Relaxed structures from a DFT study of one W atom on free-standing graphene with a divacancy rebuilt as three pentagons and three heptagons

They can include metastable forms and reference structures, such as a clean host or a free molecule. Learned potentials proposed many of the starting structures, and made any amorphous part.

A slab (C70W), relaxed in r2SCAN+rVV10:
71
Lattice="14.7285 0 0 -7.3642 12.7552 0 0 0 14" pbc="T T F"
C 0.036 0 5.973
C 1.493 0.001 6.038
C 3.74 0.7 6.072
C 6.195 0.706 6.088
C 8.678 0.71 6.095
C 11.216 0.722 6.102
C 2.426 1.215 6.073
C 4.948 1.407 6.088
C 7.425 1.412 6.096
C 9.926 1.419 6.104
C 12.425 1.503 6.118
C 2.351 2.656 6.116
C 4.888 2.807 6.106
C 7.369 2.834 6.11
C 9.827 2.845 6.119
C 12.229 2.898 6.148
C 3.6 3.431 6.12
C 6.121 3.528 6.118
C 8.584 3.554 6.121
C 11.009 3.595 6.14
C 3.611 4.867 6.141
C 6.107 4.942 6.139
C 8.563 4.981 6.137
C 10.994 5.026 6.148
C 2.383 5.577 6.15
C 4.846 5.603 6.148
C 7.332 5.674 6.147
C 9.767 5.741 6.143
C 2.403 7.015 6.149
C -0.032 7.082 6.149
C -2.518 7.153 6.143
C 9.748 7.179 6.144
C -1.258 7.814 6.138
C 1.198 7.775 6.141
C -3.754 7.889 6.136
C -1.243 9.228 6.117
C 1.22 9.203 6.125
C 3.645 9.16 6.145
C -3.764 9.325 6.116
C -2.477 9.949 6.104
C 0.005 9.922 6.111
C 2.462 9.911 6.123
C -5.013 10.1 6.112
C -2.416 11.349 6.086
C 0.061 11.344 6.096
C 2.562 11.337 6.107
C 5.061 11.252 6.119
C -4.938 11.541 6.071
C 1.314 12.047 6.096
C 3.851 12.034 6.103
C -3.624 12.056 6.071
C -1.169 12.05 6.088
C 13.969 1.282 6.226
C -0.18 2.733 6.194
C 1.102 3.381 6.162
C -1.286 3.598 6.178
C 1.146 4.851 6.16
C -1.281 5.004 6.17
C -2.512 5.733 6.155
C -0.04 5.651 6.165
C 4.852 7.023 6.16
C 7.325 7.105 6.163
C 3.629 7.73 6.154
C 6.083 7.751 6.171
C 8.51 7.905 6.155
C 6.078 9.158 6.179
C 8.466 9.374 6.159
C 4.864 9.858 6.151
C 7.184 10.023 6.193
C 6.605 11.473 6.224
W 14.075 -0.001 8.027

A slab (C70W, net moment 2 μB), relaxed in r2SCAN+rVV10:
71
Lattice="14.7285 0 0 -7.3642 12.7552 0 0 0 14" pbc="T T F"
C 4.865 7.014 6.043
C 3.64 7.721 6.043
C 6.093 7.734 6.033
C 3.648 9.145 6.032
C 6.083 9.142 5.995
C 4.874 9.84 5.995
C 7.201 10.037 6.03
C 5.089 11.256 6.029
C 0.027 0.05 6.054
C 1.489 0.007 6.06
C 3.749 0.697 6.06
C 6.207 0.706 6.061
C 8.7 0.709 6.06
C 11.247 0.718 6.057
C 2.433 1.211 6.062
C -0.741 1.294 6.06
C 4.963 1.404 6.062
C 7.442 1.411 6.061
C 9.946 1.417 6.059
C 12.478 1.494 6.055
C -0.17 2.714 6.062
C 2.362 2.653 6.065
C 4.904 2.804 6.064
C 7.387 2.829 6.062
C 9.845 2.842 6.059
C 12.252 2.895 6.056
C 1.114 3.374 6.065
C 3.614 3.427 6.066
C 6.137 3.523 6.063
C 8.606 3.548 6.061
C -1.273 3.597 6.059
C 11.032 3.59 6.058
C 1.158 4.845 6.066
C 3.624 4.858 6.064
C 6.12 4.936 6.06
C -1.268 5.002 6.062
C 8.583 4.976 6.062
C 11.013 5.019 6.059
C 2.393 5.569 6.064
C 4.861 5.594 6.057
C -2.494 5.73 6.061
C -0.026 5.65 6.065
C 7.349 5.67 6.06
C 9.784 5.734 6.061
C 2.412 7.008 6.057
C -0.02 7.077 6.064
C 7.341 7.095 6.052
C -2.501 7.152 6.062
C 9.763 7.174 6.062
C -1.246 7.814 6.063
C 1.213 7.77 6.061
C -3.739 7.89 6.061
C 8.529 7.899 6.059
C -1.233 9.229 6.062
C 1.233 9.201 6.06
C -3.748 9.323 6.06
C 8.5 9.366 6.055
C -2.464 9.948 6.06
C 0.016 9.923 6.062
C 2.472 9.907 6.052
C -5.004 10.101 6.058
C 0.071 11.342 6.061
C 2.574 11.337 6.059
C -2.409 11.351 6.058
C 6.622 11.472 6.069
C -4.947 11.555 6.056
C -1.162 12.048 6.06
C 1.329 12.043 6.061
C 3.859 12.046 6.054
C -3.622 12.059 6.057
W 6.15 10.653 8.005

A slab (C70W), relaxed in r2SCAN+rVV10:
71
Lattice="14.7285 0 0 -7.3642 12.7552 0 0 0 14" pbc="T T F"
C 14.703 0 5.99
C 8.671 0.709 6.343
C 11.212 0.723 6.338
C 2.421 1.227 6.343
C 7.417 1.411 6.348
C 9.92 1.418 6.343
C 12.418 1.505 6.343
C -0.186 2.732 6.344
C 2.347 2.662 6.339
C 4.88 2.807 6.35
C 7.361 2.834 6.349
C 1.094 3.385 6.339
C 3.595 3.434 6.344
C 6.115 3.529 6.35
C 1.139 4.852 6.344
C 3.605 4.87 6.345
C 2.377 5.579 6.346
C -0.039 7.082 6.35
C 9.742 7.177 6.347
C -1.264 7.814 6.349
C 1.191 7.776 6.35
C -3.759 7.886 6.346
C 8.503 7.904 6.348
C -1.249 9.227 6.349
C 1.213 9.202 6.35
C -3.769 9.322 6.345
C 8.459 9.37 6.343
C -2.485 9.949 6.35
C -0.003 9.921 6.349
C 7.178 10.023 6.348
C -5.018 10.093 6.341
C 0.052 11.345 6.348
C 2.556 11.337 6.343
C 5.053 11.25 6.344
C -4.943 11.528 6.344
C 1.307 12.047 6.343
C 3.848 12.032 6.339
C 1.453 0 6.379
C 3.725 0.701 6.353
C 6.186 0.706 6.354
C 13.964 1.281 6.379
C 4.939 1.408 6.355
C 9.82 2.844 6.351
C 12.222 2.897 6.353
C -1.293 3.598 6.354
C 8.577 3.553 6.351
C 11.002 3.595 6.357
C 6.101 4.942 6.352
C -1.287 5.003 6.357
C 8.556 4.98 6.352
C 10.987 5.026 6.356
C 4.84 5.605 6.352
C -2.519 5.732 6.356
C -0.047 5.651 6.351
C 7.325 5.674 6.353
C 9.761 5.74 6.352
C 2.397 7.016 6.351
C 4.845 7.024 6.359
C 7.318 7.105 6.355
C -2.524 7.15 6.35
C 3.622 7.73 6.358
C 6.077 7.752 6.361
C 3.638 9.16 6.359
C 6.071 9.158 6.358
C 2.456 9.911 6.351
C 4.857 9.859 6.356
C -2.425 11.347 6.356
C 6.6 11.475 6.379
C -1.179 12.049 6.354
C -3.64 12.054 6.353
W 14.702 0.001 8.01

A slab (C70W, net moment 2 μB), relaxed in r2SCAN+rVV10:
71
Lattice="14.7285 0 0 -7.3642 12.7552 0 0 0 14" pbc="T T F"
C 12.2 2.958 5.997
C 10.979 3.599 6.01
C -1.299 3.669 5.999
C -1.243 5.045 6.01
C 11.012 5.001 6.023
C -2.475 5.719 6.023
C 9.801 2.835 6.192
C 0.006 5.685 6.193
C 9.792 5.661 6.206
C -2.437 7.103 6.205
C 9.896 1.426 6.344
C 12.383 1.607 6.262
C -0.22 2.834 6.265
C 8.558 3.514 6.29
C 1.18 4.897 6.347
C 8.564 4.928 6.301
C 0.04 7.1 6.289
C -1.188 7.802 6.298
C 11.198 0.768 6.418
C -0.887 1.538 6.449
C 7.337 2.795 6.44
C 1.099 3.442 6.422
C 9.832 7.047 6.39
C -3.658 7.763 6.389
C 1.273 7.799 6.44
C 8.652 0.705 6.472
C 7.379 1.383 6.505
C 6.088 3.48 6.519
C 6.104 4.899 6.521
C 2.425 5.614 6.476
C 7.337 5.611 6.468
C 2.475 7.056 6.507
C -1.167 9.205 6.464
C 1.304 9.221 6.517
C 0.067 9.918 6.517
C 1.31 12.05 6.547
C 6.14 0.67 6.627
C 2.336 2.731 6.629
C 4.849 2.764 6.615
C 3.594 3.454 6.6
C 3.636 4.889 6.551
C 4.88 5.61 6.578
C 4.919 7.039 6.646
C 7.367 7.02 6.609
C 8.615 7.703 6.623
C 3.711 7.772 6.63
C -3.617 9.144 6.622
C -2.402 9.885 6.605
C 2.544 9.937 6.614
C 0.064 11.333 6.574
C 2.575 11.369 6.597
C -1.194 12.014 6.642
C 3.83 12.097 6.626
C 4.867 1.348 6.693
C 6.161 7.745 6.73
C 3.762 9.212 6.694
C -2.427 11.291 6.725
C 3.633 0.628 6.857
C 2.346 1.301 6.867
C 8.658 9.069 6.885
C 6.217 9.17 6.918
C -4.823 9.791 6.884
C 5.002 9.922 6.859
C 5.063 11.372 6.866
C -3.69 11.955 6.913
C 14.466 0.45 6.968
C 7.485 9.783 7.114
C -4.857 11.164 7.105
C 1.206 0.495 7.202
C 6.334 11.957 7.19
W 8.049 11.565 8.003

A slab (C70W, net moment 2 μB), relaxed in r2SCAN+rVV10:
71
Lattice="14.7285 0 0 -7.3642 12.7552 0 0 0 14" pbc="T T F"
W -6.63 11.648 6.176
C 0.054 0.692 6.549
C 1.409 0.697 6.457
C 2.513 1.412 6.968
C 3.727 0.695 7.137
C -0.822 1.554 7.15
C -4.907 11.297 7.159
C -3.671 12.023 7.204
C 4.947 1.381 7.334
C 2.399 2.78 7.271
C 6.606 11.217 7.324
C 6.198 0.682 7.393
C 11.276 0.718 7.401
C 12.457 1.581 7.387
C 4.896 2.788 7.44
C -0.211 2.868 7.422
C 1.105 3.462 7.397
C -4.947 9.918 7.428
C -2.436 11.334 7.375
C -1.172 12.029 7.394
C 1.345 12.028 7.445
C 3.925 12.017 7.422
C 8.707 0.688 7.454
C 7.441 1.381 7.463
C 9.963 1.395 7.485
C 7.383 2.794 7.539
C 3.637 3.476 7.46
C 8.501 9.233 7.532
C -2.465 9.924 7.511
C 0.024 9.919 7.541
C 7.191 9.856 7.502
C 5.12 11.17 7.49
C 0.075 11.333 7.457
C 2.606 11.325 7.472
C 9.845 2.815 7.61
C 6.132 3.487 7.552
C 8.601 3.505 7.624
C 1.156 4.894 7.589
C 3.632 4.881 7.602
C 2.399 5.593 7.624
C 8.529 7.798 7.644
C 6.064 9.035 7.645
C -3.709 9.222 7.558
C -1.227 9.226 7.594
C 1.243 9.208 7.595
C 4.881 9.779 7.637
C 2.49 9.902 7.567
C 12.23 2.949 7.669
C 11.011 3.592 7.735
C -1.303 3.681 7.703
C 6.114 4.892 7.652
C 8.579 4.927 7.697
C 4.864 5.574 7.675
C 7.346 5.607 7.695
C -0.026 5.687 7.713
C 2.414 7.015 7.67
C 4.857 6.976 7.723
C 7.338 7.02 7.695
C -0.013 7.102 7.707
C 9.771 7.11 7.704
C 3.644 7.703 7.695
C 6.089 7.663 7.713
C -3.722 7.821 7.693
C -1.244 7.82 7.704
C 1.217 7.785 7.659
C 3.657 9.124 7.651
C 11.007 5.011 7.802
C -1.273 5.053 7.792
C -2.504 5.735 7.824
C 9.778 5.692 7.75
C -2.491 7.135 7.761

A slab (C70W), relaxed in r2SCAN+rVV10:
71
Lattice="14.7285 0 0 -7.3642 12.7552 0 0 0 14" pbc="T T F"
W 13.387 0.291 6.076
C 12.114 1.457 7.047
C -0.247 1.293 7.239
C 12.196 2.859 7.265
C -1.274 3.52 7.364
C 11.014 0.723 7.506
C -0.081 2.735 7.459
C 10.998 3.583 7.481
C -1.268 4.944 7.518
C 9.792 2.858 7.613
C 10.999 5.01 7.554
C -0.028 5.614 7.628
C -2.492 5.694 7.556
C 9.777 5.737 7.624
C 7.337 7.127 7.642
C 6.097 7.781 7.628
C 8.531 7.916 7.648
C 6.093 9.195 7.597
C 4.883 9.898 7.618
C 7.211 10.054 7.584
C 5.07 11.317 7.643
C 6.67 11.511 7.575
C 9.81 1.432 7.687
C 1.161 3.402 7.654
C 8.574 3.571 7.7
C 1.183 4.855 7.669
C 3.635 4.874 7.73
C 6.118 4.959 7.722
C 8.565 4.997 7.663
C 2.412 5.588 7.706
C 4.865 5.62 7.705
C 7.34 5.696 7.678
C -0.019 7.048 7.692
C 2.427 7.024 7.699
C 4.872 7.045 7.66
C -2.494 7.117 7.651
C 9.765 7.176 7.651
C -1.24 7.782 7.708
C 1.211 7.755 7.724
C 3.65 7.751 7.669
C -3.726 7.865 7.683
C 3.665 9.184 7.661
C 8.498 9.388 7.657
C 2.462 9.905 7.736
C 2.534 11.328 7.749
C 3.789 12.057 7.662
C -7.124 12.736 7.717
C 8.615 0.707 7.825
C 2.49 1.191 7.833
C 2.394 2.644 7.765
C 4.91 2.813 7.837
C 7.363 2.845 7.799
C 3.629 3.433 7.784
C 6.13 3.544 7.794
C -1.224 9.197 7.789
C 1.23 9.184 7.765
C -3.729 9.297 7.762
C -2.445 9.921 7.825
C 0.016 9.9 7.813
C -4.965 10.079 7.764
C 1.294 12.04 7.818
C -5.734 12.684 7.84
C 3.792 0.686 7.914
C 6.195 0.7 7.91
C 4.974 1.412 7.903
C 7.396 1.421 7.863
C -2.371 11.322 7.9
C 0.065 11.324 7.855
C -4.851 11.509 7.871
C -3.555 12.039 7.924
C -1.15 12.037 7.905

A slab (C70W), relaxed in r2SCAN+rVV10:
71
Lattice="14.7285 0 0 -7.3642 12.7552 0 0 0 14" pbc="T T F"
W 7.357 12.75 5.99
C 1.467 0.001 7.625
C 13.978 1.28 7.614
C 12.431 1.505 7.646
C -0.172 2.732 7.645
C 9.834 2.844 7.636
C 12.235 2.897 7.626
C -1.279 3.598 7.626
C 8.591 3.553 7.639
C 11.015 3.595 7.621
C 6.114 4.942 7.646
C -1.274 5.003 7.623
C 8.569 4.98 7.632
C 11 5.026 7.619
C 4.853 5.605 7.649
C -2.506 5.732 7.622
C -0.033 5.651 7.639
C 7.338 5.674 7.636
C 9.774 5.739 7.626
C 4.859 7.024 7.643
C -0.026 7.082 7.646
C 7.331 7.105 7.635
C -2.511 7.15 7.635
C 9.755 7.177 7.635
C 3.636 7.73 7.648
C -1.251 7.814 7.646
C 6.09 7.752 7.636
C -3.746 7.886 7.641
C 8.516 7.904 7.64
C 3.651 9.16 7.65
C 6.085 9.158 7.643
C 4.871 9.859 7.649
C 6.613 11.475 7.622
C 3.738 0.701 7.663
C 6.199 0.706 7.664
C 8.684 0.709 7.665
C 11.225 0.723 7.658
C 2.435 1.227 7.665
C 4.952 1.408 7.661
C 7.43 1.411 7.661
C 9.933 1.418 7.654
C 2.36 2.662 7.665
C 4.893 2.807 7.66
C 7.375 2.834 7.651
C 1.108 3.385 7.656
C 3.608 3.434 7.662
C 6.128 3.529 7.653
C 1.152 4.852 7.651
C 3.618 4.87 7.658
C 2.39 5.579 7.656
C 2.41 7.016 7.653
C 1.205 7.776 7.654
C -1.236 9.227 7.657
C 1.227 9.202 7.661
C -3.756 9.322 7.653
C 8.472 9.37 7.651
C -2.472 9.949 7.658
C 0.01 9.921 7.664
C 2.469 9.911 7.661
C 7.192 10.023 7.652
C -5.004 10.093 7.658
C -2.412 11.347 7.661
C 0.066 11.345 7.669
C 2.569 11.337 7.668
C 5.067 11.25 7.659
C -4.93 11.529 7.663
C -1.165 12.049 7.666
C 1.32 12.047 7.671
C 3.861 12.032 7.666
C -3.626 12.055 7.662
C 14.716 0.001 8.01
